Relaxed structures from a DFT study of Mg on Al's site at the 1/2⟨110⟩ edge dislocation in Al (Fm-3m)

They can include metastable forms and reference structures, such as a clean host or a free molecule. Learned potentials proposed many of the starting structures, and made any amorphous part.

The defect in the dipole's cell (Al743Mg), relaxed in PBEsol with the first 502 atoms held:
744
Lattice="44.2214 0 0 0.0733 27.8419 2.4589 0 0 9.8355" pbc="T T T"
Al 5.705 1.381 0.748
Al 17.616 1.38 0.744
Al 8.663 1.494 0.717
Al 11.652 1.538 0.703
Al 14.649 1.497 0.713
Al 26.454 0.918 0.82
Al 23.516 1.069 0.798
Al 2.763 1.239 0.775
Al 20.571 1.227 0.774
Al 23.913 7.932 0.781
Al 21.132 8.079 0.795
Al 18.395 8.247 0.841
Al 4.997 8.258 0.827
Al 7.69 8.405 0.917
Al 15.707 8.394 0.939
Al 10.361 8.413 1.019
Al 13.035 8.398 1.031
Al 7.086 3.719 1.524
Al 16.238 3.718 1.517
Al 10.112 3.793 1.476
Al 13.195 3.79 1.47
Al 25.085 3.265 1.61
Al 22.164 3.411 1.589
Al 4.118 3.578 1.564
Al 19.221 3.568 1.561
Al 25.406 10.202 1.598
Al 22.637 10.352 1.61
Al 3.505 10.539 1.625
Al 19.889 10.521 1.634
Al 28.343 17.11 1.567
Al 25.61 17.272 1.602
Al 22.864 17.443 1.628
Al 0.529 17.454 1.637
Al 3.306 17.599 1.646
Al 20.097 17.596 1.641
Al 6.101 17.719 1.649
Al 17.312 17.719 1.646
Al 8.904 17.8 1.65
Al 11.71 17.828 1.65
Al 14.514 17.8 1.649
Al 6.241 10.697 1.658
Al 17.155 10.689 1.668
Al 8.977 10.79 1.696
Al 11.7 10.8 1.716
Al 14.421 10.78 1.704
Al 11.655 6.036 2.095
Al 8.524 6.027 2.199
Al 14.783 6.018 2.173
Al 32.456 19.421 2.204
Al 35.13 19.397 2.23
Al 5.454 5.922 2.335
Al 17.883 5.912 2.322
Al 29.784 19.413 2.287
Al 37.802 19.424 2.337
Al 23.745 5.62 2.411
Al 20.845 5.761 2.386
Al 24.095 12.63 2.425
Al 21.346 12.799 2.448
Al 27.1 19.546 2.389
Al 40.5 19.578 2.42
Al 24.37 19.717 2.442
Al 1.468 26.739 2.443
Al 22.008 26.727 2.445
Al 4.394 26.88 2.424
Al 19.069 26.879 2.423
Al 7.321 27.003 2.404
Al 16.133 27.007 2.401
Al 4.802 12.976 2.467
Al 18.598 12.964 2.473
Al 7.563 13.094 2.491
Al 10.326 13.146 2.512
Al 13.083 13.143 2.515
Al 15.841 13.085 2.497
Al 43.249 19.729 2.456
Al 1.818 19.867 2.466
Al 21.592 19.866 2.459
Al 4.633 19.992 2.464
Al 18.784 19.995 2.46
Al 7.463 20.091 2.46
Al 10.297 20.148 2.455
Al 13.13 20.15 2.454
Al 15.961 20.096 2.456
Al 27.911 26.417 2.5
Al 24.955 26.569 2.469
Al 22.045 1.147 3.245
Al 4.233 1.311 3.221
Al 19.095 1.305 3.219
Al 7.181 1.444 3.191
Al 16.135 1.446 3.186
Al 10.153 1.526 3.166
Al 13.155 1.528 3.164
Al 22.517 8.003 3.244
Al 25.527 14.91 3.235
Al 24.986 0.992 3.268
Al 19.757 8.16 3.271
Al 6.349 8.34 3.325
Al 17.047 8.333 3.343
Al 22.78 15.08 3.26
Al 20.027 15.244 3.281
Al 3.373 15.255 3.282
Al 6.145 15.385 3.292
Al 17.263 15.379 3.293
Al 8.927 15.467 3.3
Al 11.709 15.494 3.305
Al 14.488 15.464 3.302
Al 26.151 21.96 3.344
Al 41.551 21.98 3.324
Al 0.233 22.114 3.297
Al 23.22 22.108 3.301
Al 3.112 22.243 3.283
Al 20.329 22.245 3.282
Al 5.983 22.359 3.272
Al 8.851 22.444 3.263
Al 14.583 22.448 3.261
Al 17.453 22.364 3.269
Al 11.717 22.477 3.258
Al 9.027 8.428 3.433
Al 38.572 21.845 3.403
Al 11.697 8.394 3.499
Al 14.37 8.41 3.452
Al 29.195 21.825 3.464
Al 32.335 21.783 3.596
Al 35.453 21.777 3.557
Al 11.652 3.796 3.923
Al 20.697 3.488 4.035
Al 17.735 3.647 4
Al 5.596 3.651 4.005
Al 8.59 3.769 3.958
Al 14.726 3.768 3.95
Al 29.711 17.058 4.007
Al 26.977 17.185 4.044
Al 23.627 3.337 4.059
Al 24.019 10.274 4.062
Al 21.261 10.434 4.079
Al 4.874 10.62 4.099
Al 18.521 10.609 4.109
Al 15.787 10.747 4.146
Al 7.609 10.757 4.136
Al 24.239 17.359 4.075
Al 43.371 17.377 4.088
Al 1.915 17.529 4.102
Al 21.483 17.522 4.095
Al 4.702 17.663 4.107
Al 18.706 17.662 4.103
Al 7.502 17.765 4.108
Al 10.307 17.821 4.109
Al 13.113 17.821 4.108
Al 15.914 17.766 4.107
Al 39.931 24.183 4.148
Al 24.828 24.307 4.126
Al 42.873 24.327 4.119
Al 1.567 24.467 4.101
Al 21.895 24.46 4.102
Al 4.472 24.598 4.084
Al 18.979 24.6 4.082
Al 7.372 24.71 4.068
Al 16.072 24.715 4.065
Al 10.271 24.779 4.057
Al 13.17 24.782 4.056
Al 10.341 10.801 4.169
Al 13.059 10.794 4.173
Al 30.812 24.04 4.214
Al 33.891 24.019 4.233
Al 27.795 24.149 4.164
Al 36.945 24.056 4.194
Al 10.096 6.039 4.586
Al 13.213 6.032 4.57
Al 6.968 5.985 4.738
Al 16.353 5.978 4.715
Al 31.12 19.407 4.694
Al 33.794 19.418 4.661
Al 36.464 19.389 4.739
Al 19.376 5.836 4.822
Al 3.973 5.853 4.828
Al 28.445 19.463 4.802
Al 39.144 19.496 4.844
Al 11.724 27.094 4.846
Al 25.187 5.554 4.878
Al 22.299 5.689 4.859
Al 25.473 12.552 4.875
Al 22.72 12.714 4.894
Al 3.424 12.899 4.914
Al 19.973 12.884 4.919
Al 6.181 13.042 4.938
Al 17.221 13.032 4.944
Al 25.742 19.634 4.881
Al 41.868 19.656 4.902
Al 0.419 19.799 4.922
Al 22.986 19.793 4.912
Al 3.223 19.931 4.925
Al 20.191 19.933 4.919
Al 6.047 20.046 4.921
Al 17.374 20.05 4.917
Al 8.88 20.126 4.916
Al 14.546 20.129 4.914
Al 11.713 20.156 4.913
Al 26.432 26.49 4.943
Al 23.481 26.648 4.915
Al 44.226 26.667 4.911
Al 2.931 26.811 4.892
Al 20.538 26.804 4.893
Al 5.857 26.946 4.872
Al 17.601 26.947 4.871
Al 8.787 27.05 4.854
Al 14.664 27.054 4.852
Al 8.945 13.128 4.961
Al 14.462 13.121 4.967
Al 11.705 13.151 4.976
Al 29.393 26.355 4.975
Al 8.663 1.494 5.635
Al 11.652 1.538 5.621
Al 14.649 1.497 5.631
Al 26.454 0.919 5.738
Al 23.516 1.069 5.716
Al 2.763 1.239 5.692
Al 20.571 1.227 5.692
Al 5.705 1.381 5.666
Al 17.616 1.38 5.662
Al 23.913 7.932 5.698
Al 21.132 8.079 5.712
Al 4.997 8.258 5.745
Al 26.903 14.833 5.681
Al 24.154 14.994 5.707
Al 1.99 15.178 5.734
Al 21.405 15.164 5.73
Al 4.758 15.325 5.746
Al 18.647 15.317 5.747
Al 1.674 22.179 5.749
Al 21.772 22.178 5.749
Al 4.548 22.304 5.736
Al 18.89 22.308 5.734
Al 7.418 22.407 5.726
Al 16.018 22.412 5.723
Al 10.284 22.468 5.719
Al 13.15 22.47 5.718
Al 18.395 8.247 5.759
Al 7.69 8.405 5.835
Al 7.536 15.433 5.756
Al 15.876 15.428 5.757
Al 10.318 15.488 5.762
Al 13.099 15.486 5.763
Al 27.652 21.885 5.85
Al 40.076 21.911 5.812
Al 24.678 22.036 5.776
Al 43.008 22.048 5.767
Al 10.361 8.413 5.937
Al 13.035 8.397 5.948
Al 15.707 8.394 5.856
Al 37.025 21.797 5.938
Al 30.769 21.792 6.005
Al 33.892 21.778 6.059
Al 7.086 3.719 6.442
Al 16.238 3.718 6.435
Al 10.112 3.792 6.393
Al 13.195 3.789 6.388
Al 25.085 3.265 6.528
Al 22.164 3.411 6.507
Al 4.118 3.578 6.481
Al 19.221 3.568 6.479
Al 25.406 10.202 6.516
Al 22.637 10.352 6.528
Al 3.505 10.539 6.543
Al 28.343 17.11 6.485
Al 25.61 17.272 6.52
Al 22.864 17.443 6.545
Al 20.435 24.532 6.55
Al 5.922 24.658 6.534
Al 17.525 24.662 6.532
Al 8.822 24.752 6.52
Al 11.72 24.79 6.514
Al 14.621 24.756 6.518
Al 19.889 10.521 6.552
Al 6.241 10.697 6.576
Al 17.155 10.689 6.586
Al 8.977 10.79 6.614
Al 11.7 10.8 6.634
Al 14.421 10.78 6.622
Al 0.529 17.454 6.555
Al 3.306 17.599 6.564
Al 20.097 17.596 6.559
Al 6.101 17.719 6.567
Al 17.312 17.719 6.564
Al 8.904 17.8 6.567
Al 11.71 17.828 6.567
Al 14.514 17.8 6.566
Al 29.296 24.082 6.648
Al 38.444 24.113 6.628
Al 26.307 24.227 6.601
Al 41.407 24.255 6.591
Al 0.112 24.398 6.568
Al 23.359 24.385 6.572
Al 3.02 24.534 6.551
Al 32.348 24.023 6.691
Al 35.428 24.026 6.677
Al 11.655 6.036 7.013
Al 8.525 6.027 7.116
Al 14.782 6.018 7.09
Al 32.456 19.421 7.122
Al 35.13 19.397 7.148
Al 17.883 5.912 7.24
Al 29.784 19.413 7.205
Al 23.745 5.62 7.328
Al 20.845 5.761 7.304
Al 5.454 5.922 7.253
Al 24.095 12.63 7.343
Al 37.801 19.424 7.254
Al 27.1 19.546 7.307
Al 40.499 19.578 7.338
Al 4.394 26.88 7.342
Al 19.069 26.879 7.341
Al 7.321 27.003 7.321
Al 16.133 27.007 7.319
Al 10.255 27.081 7.307
Al 13.195 27.084 7.307
Al 21.346 12.799 7.365
Al 4.802 12.976 7.385
Al 18.598 12.964 7.391
Al 7.563 13.094 7.408
Al 10.326 13.146 7.43
Al 13.083 13.143 7.433
Al 15.841 13.085 7.415
Al 24.37 19.717 7.36
Al 43.249 19.729 7.374
Al 1.818 19.867 7.383
Al 21.592 19.866 7.376
Al 4.633 19.992 7.382
Al 18.784 19.995 7.377
Al 7.463 20.091 7.377
Al 10.297 20.148 7.373
Al 13.13 20.15 7.372
Al 15.961 20.096 7.374
Al 27.911 26.417 7.418
Al 24.955 26.569 7.387
Al 1.468 26.739 7.361
Al 22.008 26.727 7.363
Al 4.233 1.311 8.139
Al 19.095 1.305 8.136
Al 7.181 1.444 8.108
Al 16.135 1.446 8.104
Al 10.153 1.526 8.083
Al 13.154 1.528 8.081
Al 24.986 0.992 8.185
Al 22.045 1.147 8.163
Al 22.518 8.003 8.161
Al 19.757 8.159 8.188
Al 6.349 8.34 8.242
Al 25.527 14.91 8.153
Al 22.78 15.08 8.178
Al 20.027 15.244 8.198
Al 3.373 15.255 8.199
Al 6.145 15.385 8.21
Al 17.263 15.379 8.211
Al 8.927 15.467 8.218
Al 11.709 15.494 8.223
Al 14.488 15.464 8.22
Al 41.551 21.98 8.242
Al 0.233 22.114 8.215
Al 23.22 22.108 8.219
Al 3.112 22.243 8.201
Al 20.329 22.245 8.2
Al 5.983 22.359 8.19
Al 8.851 22.444 8.18
Al 14.583 22.448 8.178
Al 17.453 22.364 8.187
Al 11.717 22.477 8.176
Al 17.047 8.334 8.26
Al 38.571 21.845 8.321
Al 26.151 21.96 8.262
Al 9.026 8.428 8.35
Al 11.697 8.394 8.416
Al 14.37 8.41 8.369
Al 29.195 21.825 8.382
Al 32.335 21.783 8.514
Al 35.454 21.777 8.475
Al 11.652 3.796 8.841
Al 17.735 3.647 8.917
Al 5.597 3.651 8.922
Al 8.59 3.769 8.875
Al 14.726 3.768 8.867
Al 29.711 17.058 8.924
Al 23.627 3.337 8.976
Al 20.697 3.488 8.953
Al 24.019 10.274 8.979
Al 21.261 10.434 8.996
Al 4.874 10.62 9.017
Al 18.522 10.609 9.026
Al 26.977 17.185 8.961
Al 24.239 17.359 8.993
Al 43.371 17.377 9.005
Al 1.915 17.529 9.019
Al 21.483 17.522 9.012
Al 4.702 17.663 9.024
Al 18.706 17.662 9.021
Al 7.502 17.765 9.025
Al 10.307 17.821 9.026
Al 13.113 17.821 9.025
Al 15.914 17.766 9.024
Al 24.828 24.307 9.044
Al 42.874 24.327 9.037
Al 1.567 24.467 9.018
Al 21.895 24.46 9.019
Al 4.472 24.598 9.001
Al 18.979 24.6 8.999
Al 7.372 24.71 8.985
Al 16.072 24.715 8.983
Al 10.271 24.779 8.975
Al 13.17 24.782 8.974
Al 15.787 10.747 9.063
Al 7.609 10.757 9.053
Al 10.341 10.801 9.086
Al 13.059 10.794 9.09
Al 30.812 24.04 9.132
Al 27.795 24.149 9.081
Al 36.945 24.057 9.111
Al 39.931 24.182 9.066
Al 33.891 24.019 9.151
Al 10.095 6.039 9.503
Al 13.213 6.032 9.488
Al 16.352 5.978 9.631
Al 31.12 19.407 9.612
Al 33.794 19.418 9.578
Al 19.376 5.836 9.739
Al 3.973 5.853 9.745
Al 6.968 5.985 9.654
Al 36.464 19.389 9.656
Al 28.445 19.463 9.719
Al 25.187 5.554 9.795
Al 22.299 5.689 9.777
Al 25.473 12.552 9.792
Al 22.72 12.714 9.812
Al 3.424 12.899 9.832
Al 19.973 12.884 9.837
Al 39.145 19.496 9.761
Al 25.742 19.634 9.798
Al 41.868 19.656 9.819
Al 0.419 19.799 9.839
Al 22.986 19.793 9.829
Al 3.223 19.932 9.842
Al 20.191 19.933 9.836
Al 6.047 20.046 9.838
Al 17.374 20.05 9.834
Al 8.88 20.126 9.833
Al 14.546 20.129 9.831
Al 11.713 20.156 9.83
Al 23.481 26.648 9.833
Al 44.226 26.667 9.828
Al 2.931 26.811 9.81
Al 20.538 26.804 9.81
Al 5.857 26.946 9.79
Al 17.601 26.948 9.788
Al 8.787 27.05 9.771
Al 11.724 27.094 9.764
Al 14.664 27.054 9.77
Al 6.181 13.042 9.855
Al 17.221 13.032 9.861
Al 8.945 13.128 9.878
Al 14.462 13.122 9.884
Al 11.705 13.151 9.893
Al 29.393 26.355 9.893
Al 26.432 26.49 9.86
Al 26.903 14.833 10.599
Al 24.154 14.994 10.624
Al 21.405 15.164 10.648
Al 7.418 22.407 10.643
Al 16.018 22.412 10.64
Al 10.284 22.468 10.636
Al 13.15 22.47 10.635
Al 1.99 15.178 10.651
Al 4.758 15.325 10.664
Al 18.647 15.317 10.664
Al 7.536 15.433 10.673
Al 15.876 15.428 10.674
Al 10.318 15.488 10.68
Al 13.099 15.486 10.681
Al 40.076 21.911 10.729
Al 24.677 22.036 10.693
Al 43.008 22.048 10.684
Al 1.674 22.179 10.666
Al 21.772 22.178 10.667
Al 4.548 22.304 10.654
Al 18.89 22.308 10.651
Al 27.652 21.885 10.767
Al 30.769 21.792 10.922
Al 37.025 21.797 10.855
Al 33.892 21.778 10.976
Al 17.525 24.662 11.449
Al 8.822 24.751 11.437
Al 11.72 24.79 11.431
Al 14.621 24.756 11.435
Al 38.444 24.113 11.545
Al 26.307 24.227 11.519
Al 41.407 24.255 11.508
Al 0.112 24.398 11.485
Al 23.359 24.385 11.489
Al 3.02 24.534 11.468
Al 20.435 24.532 11.468
Al 5.922 24.658 11.452
Al 32.348 24.023 11.608
Al 35.428 24.026 11.594
Al 29.296 24.082 11.565
Al 10.255 27.081 12.225
Al 13.195 27.084 12.224
Al 29.388 0.794 0.84
Al 38.204 0.822 0.835
Al 41.133 0.949 0.813
Al 44.057 1.093 0.795
Al 29.544 7.71 0.784
Al 32.368 7.663 0.783
Al 35.195 7.672 0.756
Al 38.065 7.734 0.753
Al 26.722 7.806 0.781
Al 40.888 7.84 0.774
Al 43.694 7.966 0.775
Al 2.256 8.105 0.786
Al 32.325 0.723 0.852
Al 35.267 0.737 0.85
Al 31.076 17.031 1.533
Al 33.795 17.017 1.524
Al 36.522 17.033 1.547
Al 30.894 3.048 1.64
Al 33.79 3.018 1.642
Al 27.992 3.138 1.628
Al 36.697 3.062 1.633
Al 39.606 3.163 1.619
Al 42.503 3.296 1.604
Al 1.19 3.435 1.587
Al 30.988 10.011 1.591
Al 33.793 9.99 1.59
Al 28.191 10.084 1.593
Al 36.602 10.051 1.571
Al 39.411 10.114 1.591
Al 42.203 10.237 1.594
Al 0.754 10.381 1.605
Al 39.258 17.138 1.586
Al 41.996 17.298 1.618
Al 32.352 5.335 2.439
Al 35.209 5.324 2.428
Al 29.492 5.392 2.436
Al 38.117 5.391 2.419
Al 26.623 5.492 2.426
Al 40.979 5.521 2.419
Al 43.847 5.652 2.408
Al 2.514 5.784 2.388
Al 32.402 12.329 2.393
Al 35.183 12.344 2.394
Al 29.624 12.379 2.4
Al 37.972 12.405 2.401
Al 26.854 12.482 2.41
Al 40.749 12.511 2.412
Al 43.513 12.659 2.426
Al 2.048 12.82 2.445
Al 30.879 26.308 2.528
Al 33.878 26.276 2.536
Al 36.865 26.33 2.521
Al 39.822 26.449 2.488
Al 42.762 26.593 2.462
Al 1.298 1.166 3.244
Al 30.952 7.68 3.244
Al 33.76 7.656 3.245
Mg 36.63 7.698 3.24
Al 28.13 7.753 3.241
Al 39.497 7.788 3.241
Al 25.315 7.866 3.239
Al 42.297 7.901 3.234
Al 0.87 8.034 3.237
Al 31.038 14.689 3.188
Al 33.795 14.668 3.183
Al 36.557 14.698 3.198
Al 28.279 14.769 3.21
Al 39.322 14.792 3.222
Al 42.079 14.938 3.246
Al 33.796 0.72 3.311
Al 30.856 0.75 3.307
Al 36.736 0.772 3.302
Al 27.921 0.851 3.29
Al 39.669 0.882 3.282
Al 42.594 1.021 3.263
Al 3.634 8.179 3.261
Al 0.612 15.099 3.266
Al 2.651 3.506 4.036
Al 32.437 17.02 3.983
Al 35.156 17.017 3.991
Al 37.89 17.073 4.026
Al 32.344 3.027 4.103
Al 35.243 3.031 4.101
Al 29.444 3.087 4.094
Al 38.152 3.107 4.089
Al 26.54 3.199 4.078
Al 41.052 3.23 4.073
Al 43.956 3.365 4.055
Al 29.588 10.041 4.051
Al 32.384 9.998 4.05
Al 35.184 10.032 4.059
Al 26.796 10.139 4.054
Al 38.023 10.088 4.055
Al 40.815 10.175 4.053
Al 43.593 10.306 4.057
Al 2.132 10.459 4.072
Al 40.625 17.217 4.062
Al 33.791 5.335 4.899
Al 28.059 5.438 4.89
Al 30.926 5.358 4.898
Al 36.662 5.353 4.915
Al 39.536 5.468 4.885
Al 42.409 5.586 4.873
Al 1.066 5.718 4.858
Al 31.013 12.348 4.856
Al 33.79 12.332 4.854
Al 28.238 12.424 4.863
Al 36.578 12.369 4.861
Al 39.363 12.454 4.867
Al 42.133 12.583 4.878
Al 0.671 12.739 4.894
Al 41.294 26.52 4.933
Al 32.376 26.281 4.995
Al 35.377 26.294 4.99
Al 38.346 26.385 4.963
Al 32.416 14.674 5.642
Al 35.174 14.677 5.647
Al 41.131 0.95 5.732
Al 44.056 1.093 5.712
Al 29.544 7.71 5.702
Al 32.368 7.662 5.706
Al 35.197 7.672 5.73
Al 38.067 7.736 5.724
Al 26.722 7.806 5.699
Al 40.888 7.839 5.697
Al 43.695 7.966 5.692
Al 2.256 8.105 5.704
Al 29.659 14.721 5.658
Al 37.94 14.738 5.669
Al 40.702 14.861 5.693
Al 43.455 15.018 5.716
Al 32.326 0.725 5.77
Al 35.268 0.737 5.768
Al 29.388 0.794 5.759
Al 38.203 0.822 5.752
Al 33.795 17.017 6.442
Al 27.992 3.139 6.546
Al 39.601 3.169 6.54
Al 42.503 3.296 6.523
Al 1.19 3.435 6.505
Al 30.988 10.011 6.51
Al 33.789 9.994 6.512
Al 36.603 10.028 6.507
Al 28.192 10.084 6.511
Al 39.414 10.117 6.513
Al 42.203 10.236 6.513
Al 0.753 10.381 6.522
Al 31.076 17.032 6.45
Al 36.521 17.034 6.465
Al 39.258 17.138 6.504
Al 41.996 17.298 6.536
Al 30.894 3.049 6.559
Al 33.794 3.022 6.562
Al 36.696 3.063 6.557
Al 26.624 5.492 7.343
Al 40.974 5.525 7.337
Al 43.846 5.652 7.325
Al 2.514 5.784 7.305
Al 32.402 12.329 7.312
Al 35.185 12.337 7.314
Al 29.625 12.379 7.317
Al 37.969 12.399 7.321
Al 26.854 12.482 7.327
Al 40.749 12.511 7.33
Al 43.513 12.659 7.344
Al 32.358 5.339 7.357
Al 35.225 5.345 7.361
Al 29.494 5.393 7.354
Al 38.102 5.413 7.354
Al 2.048 12.819 7.362
Al 30.879 26.308 7.447
Al 36.865 26.331 7.437
Al 39.822 26.449 7.406
Al 42.761 26.594 7.38
Al 33.879 26.277 7.454
Al 31.038 14.689 8.107
Al 33.795 14.668 8.1
Al 36.557 14.699 8.115
Al 28.279 14.769 8.128
Al 39.322 14.792 8.14
Al 33.797 0.72 8.229
Al 30.856 0.75 8.224
Al 36.736 0.771 8.221
Al 27.921 0.851 8.207
Al 39.668 0.883 8.201
Al 42.594 1.021 8.18
Al 1.299 1.166 8.161
Al 30.959 7.68 8.162
Al 33.785 7.66 8.161
Al 36.631 7.697 8.159
Al 28.132 7.753 8.159
Al 39.474 7.784 8.155
Al 25.315 7.866 8.156
Al 42.29 7.901 8.151
Al 0.868 8.034 8.155
Al 3.633 8.179 8.178
Al 42.079 14.938 8.164
Al 0.612 15.099 8.184
Al 32.437 17.021 8.901
Al 35.156 17.018 8.908
Al 37.89 17.074 8.943
Al 32.344 3.026 9.02
Al 35.246 3.037 9.018
Al 29.444 3.088 9.012
Al 38.149 3.113 9.005
Al 26.54 3.198 8.996
Al 41.053 3.23 8.989
Al 43.956 3.365 8.972
Al 2.651 3.506 8.953
Al 29.589 10.041 8.969
Al 32.389 9.993 8.968
Al 35.196 10.006 8.96
Al 26.797 10.139 8.972
Al 38.009 10.069 8.962
Al 40.809 10.171 8.97
Al 43.591 10.306 8.975
Al 2.132 10.459 8.99
Al 40.625 17.217 8.98
Al 33.787 5.333 9.812
Al 28.06 5.438 9.808
Al 30.926 5.359 9.815
Al 36.663 5.376 9.813
Al 39.541 5.464 9.797
Al 42.409 5.587 9.79
Al 1.066 5.718 9.776
Al 31.012 12.347 9.772
Al 33.792 12.325 9.77
Al 28.238 12.424 9.781
Al 36.578 12.367 9.772
Al 39.361 12.449 9.784
Al 42.133 12.582 9.795
Al 0.671 12.738 9.812
Al 32.376 26.281 9.912
Al 35.377 26.294 9.908
Al 38.346 26.384 9.881
Al 41.293 26.52 9.851
Al 29.659 14.721 10.575
Al 32.416 14.672 10.559
Al 35.175 14.677 10.565
Al 37.94 14.737 10.586
Al 40.701 14.86 10.611
Al 43.455 15.018 10.633
